Relaxed structures from a DFT study of the reaction Al* + MoF6(g) → [1 Mo in Al's place, with 3 F adsorbed]* + AlF3(g) at a top Al atom (originally bonded to 3 O) on bare amorphous Al2O3

They can include metastable forms and reference structures, such as a clean host or a free molecule. Learned potentials proposed many of the starting structures, and made any amorphous part.

A slab (Al35F3H6MoO57), relaxed in r2SCAN+rVV10 with the first 52 atoms held:
102
Lattice="10.3634 0 0 -0.0736 10.699 0 0 0 30" pbc="T T F"
H 0.559 4.656 6
H 9.607 0.713 6.199
H 5.632 10.403 6.731
O 0.467 5.129 6.829
O 9.748 10.666 6.761
H 9.216 6.821 7.071
O 5.081 10.394 7.52
H 5.85 3.325 7.611
H 1.074 0.032 7.696
O 8.667 6.339 7.703
O 9.895 2.857 7.856
O 7.309 9.059 7.923
O 7.394 1.112 8.008
O 5.21 2.731 8.013
O 2.407 3.369 8.13
Al 9.449 4.684 8.081
Al 1.776 5.05 8.104
O 2.843 6.349 8.106
Al 8.641 10.293 8.097
O 1.708 0.529 8.281
Al 1.059 2.227 8.485
Al 5.694 1.061 8.626
O 7.882 4.029 8.639
O 9.609 8.793 8.656
Al 8.473 2.212 8.85
Al 5.698 9.097 8.78
Al 8.071 7.672 8.858
O 3.776 9.044 9.201
Al 3.864 3.176 9.336
O 0.419 4.942 9.326
O 9.387 0.712 9.424
Al 3.141 7.388 9.432
O 4.031 1.361 9.509
O 6.329 7.542 9.528
Al 2.936 10.63 9.5
O 5.972 10.427 9.972
Al 6.879 4.149 10.114
O 0.801 2.328 10.245
O 5.134 4.168 10.174
Al 10.305 8.272 10.16
O 1.593 7.613 10.329
O 9.011 7.104 10.36
O 7.605 2.534 10.503
O 2.728 4.054 10.619
Al 0.226 0.58 10.739
O 4.096 6.629 10.674
Al 0.954 4.024 10.781
O 1.936 10.629 10.955
O 7.274 5.504 11.122
Al 5.875 6.843 11.183
O 9.971 9.604 11.252
Al 4.009 4.947 11.604
Al 8.946 6.022 11.749
Al 5.851 10.141 11.694
Al 8.11 1.861 12.007
O 10.15 4.643 11.989
Al 1.848 7.179 12.048
O 9.782 1.35 12.165
O 6.255 8.414 12.159
O 7.232 0.393 12.473
O 0.133 7.337 12.497
O 2.458 5.625 12.619
O 5.201 5.978 12.647
O 4.357 10.51 12.621
Al 2.452 10.387 12.688
O 4.567 3.486 12.798
Al 10.065 8.993 12.898
O 2.584 8.492 12.971
O 2.216 1.435 13.32
O 7.586 2.854 13.376
O 8.524 5.873 13.47
O 0.777 10.202 13.573
Al 0.38 1.287 13.703
Al 3.417 2.587 13.832
Al 6.886 8.365 13.824
O 8.531 9.019 13.76
Al 9.876 4.648 13.876
Al 5.927 3.113 14.033
Al 7.862 10.644 14.088
O 10.331 2.966 14.197
Al 2.39 5.317 14.359
Al 5.115 6.032 14.355
Al 4.772 10.696 14.409
O 4.856 1.74 14.559
O 6.347 9.906 14.627
Al 2.821 8.309 14.73
O 9.163 0.92 14.778
O 0.713 5.692 14.794
O 2.871 3.811 14.89
O 6.061 4.651 14.922
O 3.518 6.638 14.921
O 6.474 7.066 14.869
Al 8.641 2.646 14.958
Al 7.628 5.629 14.98
O 3.565 9.759 15.163
O 8.756 4.358 15.422
O 1.246 8.067 15.628
F 7.132 2.239 15.73
O 8.944 6.914 15.945
Mo 0.245 6.792 16.35
F 0.905 5.358 17.305
F 0.155 7.616 18.001

A slab (Al35F3H6MoO57), relaxed in r2SCAN+rVV10 with the first 52 atoms held:
102
Lattice="10.3634 0 0 -0.0736 10.699 0 0 0 30" pbc="T T F"
H 0.559 4.656 6
H 9.607 0.713 6.199
H 5.632 10.403 6.731
O 0.467 5.129 6.829
O 9.748 10.666 6.761
H 9.216 6.821 7.071
O 5.081 10.394 7.52
H 5.85 3.325 7.611
H 1.074 0.032 7.696
O 8.667 6.339 7.703
O 9.895 2.857 7.856
O 7.309 9.059 7.923
O 7.394 1.112 8.008
O 5.21 2.731 8.013
O 2.407 3.369 8.13
Al 9.449 4.684 8.081
Al 1.776 5.05 8.104
O 2.843 6.349 8.106
Al 8.641 10.293 8.097
O 1.708 0.529 8.281
Al 1.059 2.227 8.485
Al 5.694 1.061 8.626
O 7.882 4.029 8.639
O 9.609 8.793 8.656
Al 8.473 2.212 8.85
Al 5.698 9.097 8.78
Al 8.071 7.672 8.858
O 3.776 9.044 9.201
Al 3.864 3.176 9.336
O 0.419 4.942 9.326
O 9.387 0.712 9.424
Al 3.141 7.388 9.432
O 4.031 1.361 9.509
O 6.329 7.542 9.528
Al 2.936 10.63 9.5
O 5.972 10.427 9.972
Al 6.879 4.149 10.114
O 0.801 2.328 10.245
O 5.134 4.168 10.174
Al 10.305 8.272 10.16
O 1.593 7.613 10.329
O 9.011 7.104 10.36
O 7.605 2.534 10.503
O 2.728 4.054 10.619
Al 0.226 0.58 10.739
O 4.096 6.629 10.674
Al 0.954 4.024 10.781
O 1.936 10.629 10.955
O 7.274 5.504 11.122
Al 5.875 6.843 11.183
O 9.971 9.604 11.252
Al 4.009 4.947 11.604
Al 8.945 6.022 11.748
Al 5.851 10.142 11.694
Al 8.11 1.862 12.007
O 10.15 4.644 11.989
Al 1.848 7.179 12.048
O 9.782 1.35 12.165
O 6.255 8.414 12.159
O 7.232 0.393 12.473
O 0.134 7.338 12.497
O 2.459 5.625 12.619
O 5.201 5.979 12.647
O 4.356 10.51 12.621
Al 2.452 10.388 12.688
O 4.568 3.487 12.8
Al 10.065 8.993 12.898
O 2.584 8.492 12.971
O 2.216 1.435 13.32
O 7.587 2.856 13.374
O 8.523 5.874 13.47
O 0.777 10.202 13.574
Al 0.38 1.288 13.703
Al 3.418 2.588 13.832
Al 6.887 8.366 13.824
O 8.532 9.02 13.76
Al 9.876 4.649 13.876
Al 5.929 3.112 14.038
Al 7.862 10.645 14.087
O 10.331 2.967 14.196
Al 2.39 5.317 14.36
Al 5.115 6.033 14.355
Al 4.772 10.696 14.41
O 4.854 1.739 14.56
O 6.347 9.906 14.627
Al 2.821 8.309 14.73
O 9.161 0.921 14.779
O 0.713 5.693 14.794
O 2.871 3.811 14.89
O 6.062 4.652 14.923
O 3.518 6.638 14.92
O 6.474 7.067 14.869
Al 8.641 2.648 14.955
Al 7.629 5.631 14.981
O 3.565 9.759 15.163
O 8.756 4.359 15.421
O 1.246 8.068 15.628
F 7.126 2.245 15.723
O 8.943 6.914 15.945
Mo 0.244 6.792 16.35
F 0.906 5.36 17.305
F 0.154 7.618 18.002

A slab (Al35F3H6MoO57), relaxed in r2SCAN+rVV10 with the first 52 atoms held:
102
Lattice="10.3634 0 0 -0.0736 10.699 0 0 0 30" pbc="T T F"
H 0.559 4.656 6
H 9.607 0.713 6.199
H 5.632 10.403 6.731
O 0.467 5.129 6.829
O 9.748 10.666 6.761
H 9.216 6.821 7.071
O 5.081 10.394 7.52
H 5.85 3.325 7.611
H 1.074 0.032 7.696
O 8.667 6.339 7.703
O 9.895 2.857 7.856
O 7.309 9.059 7.923
O 7.394 1.112 8.008
O 5.21 2.731 8.013
O 2.407 3.369 8.13
Al 9.449 4.684 8.081
Al 1.776 5.05 8.104
O 2.843 6.349 8.106
Al 8.641 10.293 8.097
O 1.708 0.529 8.281
Al 1.059 2.227 8.485
Al 5.694 1.061 8.626
O 7.882 4.029 8.639
O 9.609 8.793 8.656
Al 8.473 2.212 8.85
Al 5.698 9.097 8.78
Al 8.071 7.672 8.858
O 3.776 9.044 9.201
Al 3.864 3.176 9.336
O 0.419 4.942 9.326
O 9.387 0.712 9.424
Al 3.141 7.388 9.432
O 4.031 1.361 9.509
O 6.329 7.542 9.528
Al 2.936 10.63 9.5
O 5.972 10.427 9.972
Al 6.879 4.149 10.114
O 0.801 2.328 10.245
O 5.134 4.168 10.174
Al 10.305 8.272 10.16
O 1.593 7.613 10.329
O 9.011 7.104 10.36
O 7.605 2.534 10.503
O 2.728 4.054 10.619
Al 0.226 0.58 10.739
O 4.096 6.629 10.674
Al 0.954 4.024 10.781
O 1.936 10.629 10.955
O 7.274 5.504 11.122
Al 5.875 6.843 11.183
O 9.971 9.604 11.252
Al 4.009 4.947 11.604
Al 5.874 10.142 11.701
Al 8.928 6.031 11.779
O 10.191 4.687 11.932
Al 8.096 1.815 12.006
O 9.791 1.403 12.147
Al 1.801 7.177 12.064
O 6.275 8.406 12.156
O 0.049 7.331 12.521
O 7.225 0.379 12.561
O 5.212 5.944 12.635
O 4.366 10.545 12.576
O 4.507 3.483 12.716
O 2.425 5.637 12.672
Al 2.468 10.377 12.691
O 2.592 8.486 12.921
Al 10.021 9.028 12.928
O 2.193 1.497 13.309
O 7.557 2.827 13.394
O 0.804 10.215 13.509
O 8.569 5.578 13.562
Al 0.404 1.286 13.671
Al 10.125 4.707 13.728
Al 3.385 2.637 13.838
Al 6.874 8.395 13.836
Al 5.86 3.175 13.855
O 8.51 9.062 13.86
O 10.233 3.043 14.235
Al 7.852 0.01 14.317
Al 5.128 6.042 14.344
Al 4.82 0.05 14.362
O 4.863 1.803 14.509
Al 2.388 5.423 14.467
O 9.332 0.858 14.712
Al 2.788 8.357 14.7
O 6.247 9.852 14.654
O 6.525 7.025 14.806
Al 8.633 2.494 14.871
O 2.926 3.891 14.891
O 6.053 4.611 14.889
O 0.699 5.662 14.866
O 3.579 6.715 14.92
O 3.433 9.896 15.022
Al 7.628 5.573 15.065
F 7.252 1.471 15.5
O 1.247 8.07 15.493
F 8.313 3.937 15.798
O 8.8 6.37 16.149
Mo 0.106 7.003 16.434
F 9.852 8.437 17.435
O 0.919 6.101 17.581

A slab (Al35F3H6MoO57), relaxed in r2SCAN+rVV10 with the first 52 atoms held:
102
Lattice="10.3634 0 0 -0.0736 10.699 0 0 0 30" pbc="T T F"
H 0.559 4.656 6
H 9.607 0.713 6.199
H 5.632 10.403 6.731
O 0.467 5.129 6.829
O 9.748 10.666 6.761
H 9.216 6.821 7.071
O 5.081 10.394 7.52
H 5.85 3.325 7.611
H 1.074 0.032 7.696
O 8.667 6.339 7.703
O 9.895 2.857 7.856
O 7.309 9.059 7.923
O 7.394 1.112 8.008
O 5.21 2.731 8.013
O 2.407 3.369 8.13
Al 9.449 4.684 8.081
Al 1.776 5.05 8.104
O 2.843 6.349 8.106
Al 8.641 10.293 8.097
O 1.708 0.529 8.281
Al 1.059 2.227 8.485
Al 5.694 1.061 8.626
O 7.882 4.029 8.639
O 9.609 8.793 8.656
Al 8.473 2.212 8.85
Al 5.698 9.097 8.78
Al 8.071 7.672 8.858
O 3.776 9.044 9.201
Al 3.864 3.176 9.336
O 0.419 4.942 9.326
O 9.387 0.712 9.424
Al 3.141 7.388 9.432
O 4.031 1.361 9.509
O 6.329 7.542 9.528
Al 2.936 10.63 9.5
O 5.972 10.427 9.972
Al 6.879 4.149 10.114
O 0.801 2.328 10.245
O 5.134 4.168 10.174
Al 10.305 8.272 10.16
O 1.593 7.613 10.329
O 9.011 7.104 10.36
O 7.605 2.534 10.503
O 2.728 4.054 10.619
Al 0.226 0.58 10.739
O 4.096 6.629 10.674
Al 0.954 4.024 10.781
O 1.936 10.629 10.955
O 7.274 5.504 11.122
Al 5.875 6.843 11.183
O 9.971 9.604 11.252
Al 4.009 4.947 11.604
Al 5.846 10.146 11.689
Al 8.934 6.027 11.775
O 10.179 4.659 11.945
Al 8.1 1.85 12.01
Al 1.827 7.171 12.058
O 9.786 1.398 12.157
O 6.237 8.416 12.154
O 7.247 0.37 12.473
O 0.079 7.31 12.494
O 5.214 5.952 12.635
O 4.358 10.555 12.598
O 2.441 5.631 12.664
Al 2.45 10.395 12.699
O 4.531 3.487 12.759
O 2.57 8.503 12.935
Al 10.063 8.99 12.909
O 2.176 1.489 13.328
O 7.546 2.809 13.414
O 8.556 5.622 13.543
O 0.77 10.226 13.54
Al 0.364 1.299 13.701
Al 3.385 2.628 13.845
Al 10.083 4.691 13.752
Al 6.846 8.383 13.823
O 8.515 8.991 13.769
Al 5.872 3.156 13.949
Al 7.853 10.624 14.109
O 10.209 3.017 14.262
Al 5.116 6.022 14.345
Al 4.839 0.046 14.388
O 4.847 1.788 14.545
Al 2.364 5.405 14.46
O 6.32 9.913 14.623
O 9.207 0.873 14.735
Al 2.805 8.337 14.713
O 0.679 5.669 14.845
O 6.479 7.052 14.819
Al 8.581 2.543 14.95
O 2.899 3.875 14.894
O 6.079 4.635 14.916
O 3.563 6.689 14.916
Al 7.637 5.644 15.062
O 3.507 9.838 15.073
O 1.256 8.08 15.503
F 8.475 4.14 15.73
F 7.198 1.969 15.792
O 8.785 6.561 16.096
Mo 0.123 7.024 16.459
O 0.89 5.993 17.529
F 10.002 8.41 17.586

A slab (Al35F3H6MoO57), relaxed in r2SCAN+rVV10 with the first 52 atoms held:
102
Lattice="10.3634 0 0 -0.0736 10.699 0 0 0 30" pbc="T T F"
H 0.559 4.656 6
H 9.607 0.713 6.199
H 5.632 10.403 6.731
O 0.467 5.129 6.829
O 9.748 10.666 6.761
H 9.216 6.821 7.071
O 5.081 10.394 7.52
H 5.85 3.325 7.611
H 1.074 0.032 7.696
O 8.667 6.339 7.703
O 9.895 2.857 7.856
O 7.309 9.059 7.923
O 7.394 1.112 8.008
O 5.21 2.731 8.013
O 2.407 3.369 8.13
Al 9.449 4.684 8.081
Al 1.776 5.05 8.104
O 2.843 6.349 8.106
Al 8.641 10.293 8.097
O 1.708 0.529 8.281
Al 1.059 2.227 8.485
Al 5.694 1.061 8.626
O 7.882 4.029 8.639
O 9.609 8.793 8.656
Al 8.473 2.212 8.85
Al 5.698 9.097 8.78
Al 8.071 7.672 8.858
O 3.776 9.044 9.201
Al 3.864 3.176 9.336
O 0.419 4.942 9.326
O 9.387 0.712 9.424
Al 3.141 7.388 9.432
O 4.031 1.361 9.509
O 6.329 7.542 9.528
Al 2.936 10.63 9.5
O 5.972 10.427 9.972
Al 6.879 4.149 10.114
O 0.801 2.328 10.245
O 5.134 4.168 10.174
Al 10.305 8.272 10.16
O 1.593 7.613 10.329
O 9.011 7.104 10.36
O 7.605 2.534 10.503
O 2.728 4.054 10.619
Al 0.226 0.58 10.739
O 4.096 6.629 10.674
Al 0.954 4.024 10.781
O 1.936 10.629 10.955
O 7.274 5.504 11.122
Al 5.875 6.843 11.183
O 9.971 9.604 11.252
Al 4.009 4.947 11.604
Al 5.883 10.135 11.698
Al 8.931 6.03 11.782
O 10.192 4.689 11.943
Al 8.095 1.801 12.001
O 9.792 1.406 12.144
Al 1.811 7.187 12.067
O 6.266 8.394 12.155
O 0.058 7.333 12.529
O 7.23 0.367 12.566
O 5.217 5.933 12.626
O 4.38 10.564 12.557
O 4.48 3.483 12.712
O 2.411 5.649 12.697
Al 2.481 10.386 12.697
O 2.62 8.492 12.912
Al 10.026 9.032 12.919
O 2.187 1.507 13.307
O 7.546 2.825 13.378
O 0.812 10.212 13.5
O 8.578 5.584 13.593
Al 0.408 1.281 13.667
Al 10.138 4.712 13.747
Al 5.843 3.153 13.82
Al 6.874 8.364 13.832
O 8.504 9.035 13.815
Al 3.361 2.657 13.855
O 10.221 3.042 14.242
Al 4.851 0.069 14.337
Al 5.114 6.026 14.331
Al 7.794 10.663 14.33
O 4.85 1.817 14.509
Al 2.349 5.466 14.503
O 6.247 9.82 14.644
O 9.34 0.837 14.696
Al 2.861 8.38 14.687
Al 8.623 2.458 14.849
O 6.538 6.981 14.796
O 2.876 3.916 14.891
O 6.004 4.575 14.873
O 0.646 5.703 14.92
O 3.598 6.72 14.919
Al 7.567 5.48 15.038
O 3.449 9.943 14.983
F 7.246 1.414 15.467
O 1.391 8.137 15.554
F 8.245 3.865 15.787
F 8.617 6.131 16.264
Mo 0.025 7.263 16.352
O 9.31 8.544 16.625
O 0.584 6.751 17.853
